Relaxed structures: R3m InGaZnO4(11-20) on Pnma LaAsTe(001)

2 cells of InGaZnO4(11-20) on 3 of LaAsTe(001), with [1-10-1] along [1-10]; the film is strained by +3.1% and −2.2% in the plane and −0.5% along its normal. The learned potential PET-MAD placed the film on the substrate, for up to three pairs of terminations. DFT then relaxed up to 6 Å on each side of the interface, with the rest of the substrate held and the rest of the film rigid, and the same atoms of each slab alone.

The interface (30 As, 22 Ga, 22 In, 30 La, 88 O, 30 Te and 22 Zn atoms), relaxed in r2SCAN+rVV10:
244
Lattice="4.1834 7.8981 0 -8.3667 7.8981 0 0 0 56" pbc="T T F"
Te -3.135 3.256 6.503
Te 1.048 3.256 6.503
Te -3.135 11.154 6.503
La -5.221 5.448 7.09
La -1.038 5.448 7.09
La -5.221 13.346 7.09
As -5.231 8.497 7.725
As -1.048 8.497 7.725
As 3.136 8.497 7.725
As -7.319 7.234 8.637
As -3.136 7.234 8.637
As 1.047 7.234 8.637
La 1.046 2.127 9.787
La -3.137 10.025 9.787
La 1.046 10.025 9.787
Te -1.045 4.531 10.033
Te -5.228 12.429 10.033
Te -1.045 12.429 10.033
La -3.138 6.134 11.85
La 1.046 6.134 11.85
Te -5.229 8.627 11.904
Te -1.046 8.627 11.904
Te 3.138 8.627 11.904
La -3.137 14.032 11.85
As -3.138 3.251 13.066
As 1.046 3.251 13.066
As -3.138 11.149 13.066
As -1.046 4.647 13.865
As -5.229 12.545 13.865
As -1.046 12.545 13.865
Te -7.321 7.169 15.026
Te -3.138 7.169 15.026
Te 1.046 7.169 15.026
La -1.046 1.764 15.08
La -5.229 9.662 15.08
La -1.046 9.662 15.08
La -5.229 5.713 17.03
La -1.046 5.713 17.03
La -5.229 13.611 17.03
Te -3.138 3.22 17.084
Te 1.046 3.22 17.084
Te -3.138 11.118 17.084
As -5.229 8.596 18.246
As -1.046 8.596 18.246
As 3.138 8.596 18.246
As -7.321 7.2 19.045
As -3.138 7.2 19.045
As 1.046 7.2 19.045
Te -1.046 4.678 20.207
Te -5.229 12.576 20.207
Te -1.046 12.576 20.207
La 1.046 2.185 20.26
La -3.137 10.083 20.26
La 1.046 10.083 20.26
La -3.138 6.134 22.211
La 1.046 6.134 22.211
La -3.137 14.032 22.211
Te -5.229 8.627 22.264
Te -1.046 8.627 22.264
Te 3.138 8.627 22.264
As -3.138 3.251 23.426
As 1.046 3.251 23.426
As -3.138 11.149 23.426
As -1.046 4.647 24.225
As -5.229 12.545 24.225
As -1.046 12.545 24.225
La -1.046 1.764 25.44
Te -7.321 7.169 25.387
Te -3.138 7.169 25.387
Te 1.046 7.169 25.387
La -5.229 9.662 25.44
La -1.046 9.662 25.44
La -5.229 5.744 27.349
Te -3.123 11.173 27.339
La -1.038 5.701 27.419
La -5.24 13.598 27.367
Te -3.13 3.236 27.454
Te 1.017 3.203 27.464
As 3.117 8.54 28.527
As -1.058 8.527 28.64
As -5.315 8.55 28.617
As -7.393 7.189 29.451
As -3.195 7.165 29.465
As 1.034 7.15 29.454
La -3.21 10.061 30.419
Te -5.323 12.364 30.417
Te -1.099 12.361 30.369
La 0.802 2.15 30.722
La 1.145 9.982 30.673
Te -1.198 4.828 30.911
O -1.151 1.491 31.845
O -3.05 9.689 32.755
In -4.686 4.702 32.944
Ga 0.432 4.741 32.892
O 0.15 10.138 32.924
Zn -5.059 12.626 32.948
O 1.268 3.061 32.997
O -5.205 6.776 33.035
In 3.282 7.762 32.992
O -2.402 7.156 33.134
O -3.845 14.095 33.067
O 1.709 6.067 33.182
Ga -3.984 8.083 33.201
Zn -1.162 8.748 33.248
O -3.223 4.67 34.497
O -7.532 8.644 34.482
Ga -6.323 10.156 34.527
O -0.519 4.91 34.56
Ga -1.918 6.189 34.625
In -6.699 6.631 34.57
In 1.481 10.439 34.585
Zn -3.155 10.779 34.57
O -4.936 11.595 34.59
O -1.869 12.291 34.565
O 2.232 8.459 34.694
O -4.827 8.907 34.689
O -0.603 7.715 34.828
Zn 1.102 6.849 34.885
In -0.434 0.687 36.23
O -1.233 2.781 36.18
O 1.438 2.858 36.246
Ga 0.098 4.205 36.236
In -4.673 4.592 36.24
O -2.719 6.828 36.246
O -2.789 9.677 36.212
Zn -5.118 12.726 36.23
O -3.984 14.332 36.24
O 1.444 5.632 36.341
O -5.346 6.677 36.255
Ga -4.089 8.182 36.268
O 0.158 10.402 36.266
Zn -1.02 8.845 36.358
In -2.582 2.582 37.889
O -3.266 4.714 37.889
O -0.593 4.905 37.889
Ga -1.997 6.205 37.889
In -6.766 6.531 37.889
Zn 1.078 6.799 37.889
O -0.693 7.689 37.889
O 2.28 8.369 37.889
O -7.45 8.663 37.889
O -4.776 8.854 37.889
Ga -6.18 10.154 37.889
Zn -3.106 10.748 37.889
O -4.876 11.638 37.889
O -1.904 12.318 37.889
In -0.491 0.608 39.535
O -1.174 2.74 39.535
O 1.499 2.93 39.535
Ga 0.095 4.23 39.535
In -4.674 4.557 39.535
O 1.399 5.715 39.535
O -5.358 6.689 39.535
O -2.684 6.879 39.535
Ga -4.088 8.179 39.535
Zn -1.014 8.774 39.535
O -2.785 9.664 39.535
O 0.188 10.344 39.536
Zn -5.197 12.723 39.535
O -3.996 14.293 39.536
In -2.582 2.582 41.182
O -3.266 4.714 41.182
O -0.593 4.905 41.182
Ga -1.997 6.205 41.182
In -6.766 6.531 41.182
Zn 1.078 6.799 41.182
O -0.693 7.689 41.182
O 2.28 8.369 41.182
O -7.45 8.663 41.182
O -4.776 8.854 41.182
Ga -6.18 10.154 41.182
Zn -3.106 10.748 41.182
O -4.876 11.638 41.182
O -1.904 12.318 41.182
In -0.491 0.608 42.829
O -1.174 2.74 42.829
O 1.499 2.93 42.829
Ga 0.095 4.23 42.829
In -4.674 4.557 42.829
O 1.399 5.715 42.829
O -5.358 6.689 42.829
O -2.684 6.879 42.829
Ga -4.088 8.179 42.829
Zn -1.014 8.774 42.829
O -2.785 9.664 42.829
O 0.188 10.344 42.829
Zn -5.197 12.723 42.829
O -3.996 14.293 42.829
In -2.582 2.582 44.476
O -3.266 4.714 44.476
O -0.593 4.905 44.476
Ga -1.997 6.205 44.476
In -6.766 6.531 44.476
Zn 1.078 6.799 44.475
O -0.693 7.689 44.476
O 2.28 8.369 44.476
O -7.45 8.663 44.476
O -4.776 8.854 44.476
Ga -6.18 10.154 44.476
Zn -3.106 10.748 44.475
O -4.876 11.638 44.476
O -1.904 12.318 44.476
In -0.547 0.564 46.097
O -1.154 2.709 46.123
O 1.575 3.008 46.12
Ga 0.104 4.221 46.092
In -4.731 4.513 46.097
O -5.338 6.658 46.123
O -2.608 6.957 46.12
Ga -4.079 8.17 46.092
Zn -1.034 8.763 46.102
O 0.181 10.313 46.119
Zn -5.217 12.712 46.102
O -4.002 14.262 46.119
O 1.402 5.778 46.161
O -2.782 9.727 46.161
O -3.188 4.691 47.528
O -7.371 8.64 47.528
O -0.57 4.889 47.705
O -4.754 8.838 47.705
In -2.592 2.634 47.831
Ga -1.932 6.196 47.761
In -6.776 6.583 47.831
O 2.254 8.436 47.84
Ga -6.115 10.145 47.761
O -1.929 12.385 47.84
Zn 1.052 6.81 47.88
O -0.702 7.762 47.877
Zn -3.132 10.759 47.88
O -4.885 11.711 47.877
Zn -1.078 9.216 49.121
Zn -5.261 13.165 49.121
In -0.255 0.934 49.245
Ga 0.224 4.03 49.237
In -4.438 4.883 49.245
Ga -3.959 7.979 49.237
O -2.799 6.508 49.366
O -6.982 10.457 49.366
O 0.054 10.703 49.365
O -4.13 14.652 49.365
O -1.191 2.823 49.503
O 1.263 5.534 49.48
O -5.375 6.772 49.503
O -2.92 9.483 49.48

The strained slab of R3m InGaZnO4(11-20) alone (22 Ga, 22 In, 88 O and 22 Zn atoms), relaxed in r2SCAN+rVV10:
154
Lattice="4.1834 7.8981 0 -8.3667 7.8981 0 0 0 30.24" pbc="T T F"
O -1.206 2.825 6.808
O 1.249 5.533 6.828
O -5.391 6.774 6.808
O -2.935 9.482 6.829
O -2.814 6.519 6.942
O -6.998 10.468 6.942
O 0.037 10.702 6.938
O -4.146 14.65 6.938
In -0.274 0.93 7.06
Ga 0.207 4.031 7.07
In -4.458 4.879 7.06
Ga -3.977 7.979 7.07
Zn -1.093 9.215 7.187
Zn -5.276 13.164 7.187
Zn 1.043 6.816 8.424
O -0.715 7.759 8.43
Zn -3.141 10.764 8.424
O -4.898 11.708 8.43
In -2.609 2.634 8.477
Ga -1.951 6.195 8.545
In -6.792 6.583 8.478
O 2.239 8.437 8.456
Ga -6.134 10.144 8.545
O -1.944 12.386 8.456
O -0.59 4.889 8.599
O -4.774 8.838 8.599
O -3.212 4.694 8.769
O -7.395 8.644 8.769
O 1.383 5.775 10.141
O -2.8 9.724 10.141
In -0.567 0.564 10.207
O -1.17 2.709 10.18
O 1.554 3.004 10.183
Ga 0.088 4.222 10.212
In -4.751 4.513 10.207
O -5.353 6.659 10.18
O -2.63 6.953 10.183
Ga -4.096 8.171 10.212
Zn -1.046 8.768 10.201
O 0.165 10.318 10.182
Zn -5.229 12.717 10.201
O -4.019 14.267 10.182
In -2.601 2.583 11.827
O -3.285 4.715 11.827
O -0.611 4.906 11.827
Ga -2.015 6.206 11.827
In -6.784 6.532 11.827
Zn 1.059 6.8 11.827
O -0.712 7.69 11.827
O 2.261 8.37 11.827
O -7.468 8.664 11.827
O -4.795 8.855 11.827
Ga -6.199 10.155 11.827
Zn -3.124 10.749 11.827
O -4.895 11.639 11.827
O -1.922 12.319 11.827
In -0.509 0.609 13.474
O -1.193 2.741 13.474
O 1.48 2.931 13.474
Ga 0.077 4.231 13.474
In -4.693 4.558 13.474
O 1.38 5.716 13.474
O -5.376 6.69 13.474
O -2.703 6.88 13.474
Ga -4.107 8.18 13.474
Zn -1.032 8.775 13.474
O -2.803 9.665 13.474
O 0.169 10.345 13.474
Zn -5.216 12.724 13.474
O -4.014 14.294 13.474
In -2.601 2.583 15.121
O -3.285 4.715 15.121
O -0.611 4.906 15.121
Ga -2.015 6.206 15.121
In -6.784 6.532 15.121
Zn 1.059 6.8 15.121
O -0.712 7.69 15.121
O 2.261 8.37 15.121
O -7.468 8.664 15.121
O -4.795 8.855 15.121
Ga -6.199 10.155 15.121
Zn -3.124 10.749 15.121
O -4.895 11.639 15.121
O -1.922 12.319 15.121
In -0.509 0.609 16.767
O -1.193 2.741 16.767
O 1.48 2.931 16.767
Ga 0.077 4.231 16.767
In -4.693 4.558 16.767
O 1.38 5.716 16.767
O -5.376 6.69 16.767
O -2.703 6.88 16.767
Ga -4.107 8.18 16.767
Zn -1.032 8.775 16.767
O -2.803 9.665 16.767
O 0.169 10.345 16.768
Zn -5.216 12.724 16.767
O -4.014 14.294 16.768
In -2.601 2.583 18.414
O -3.285 4.715 18.414
O -0.611 4.906 18.414
Ga -2.015 6.206 18.414
In -6.784 6.532 18.414
Zn 1.059 6.8 18.414
O -0.712 7.69 18.414
O 2.261 8.37 18.414
O -7.468 8.664 18.414
O -4.795 8.855 18.414
Ga -6.199 10.155 18.414
Zn -3.124 10.749 18.414
O -4.895 11.639 18.414
O -1.922 12.319 18.414
In -0.566 0.565 20.036
Ga 0.085 4.222 20.031
In -4.749 4.514 20.036
Ga -4.098 8.171 20.031
Zn -1.052 8.764 20.04
Zn -5.236 12.713 20.04
O -1.173 2.71 20.061
O 1.556 3.009 20.059
O 1.383 5.779 20.1
O -5.356 6.659 20.061
O -2.627 6.958 20.059
O -2.8 9.728 20.1
O 0.162 10.314 20.058
O -4.021 14.263 20.058
O -3.207 4.692 21.466
O -7.39 8.641 21.466
O -0.589 4.89 21.643
O -4.772 8.839 21.643
Ga -1.95 6.197 21.699
Ga -6.134 10.146 21.699
In -2.611 2.635 21.769
In -6.794 6.584 21.769
Zn 1.033 6.811 21.819
O -0.72 7.763 21.816
O 2.236 8.437 21.778
Zn -3.15 10.76 21.819
O -4.904 11.713 21.816
O -1.948 12.386 21.778
Zn -1.097 9.217 23.06
Zn -5.28 13.166 23.06
In -0.273 0.935 23.183
Ga 0.205 4.031 23.175
In -4.457 4.884 23.183
Ga -3.978 7.98 23.175
O -2.817 6.509 23.304
O -7.001 10.458 23.304
O 0.035 10.704 23.303
O -4.148 14.653 23.303
O -1.21 2.824 23.441
O 1.245 5.535 23.418
O -5.393 6.773 23.441
O -2.939 9.484 23.418
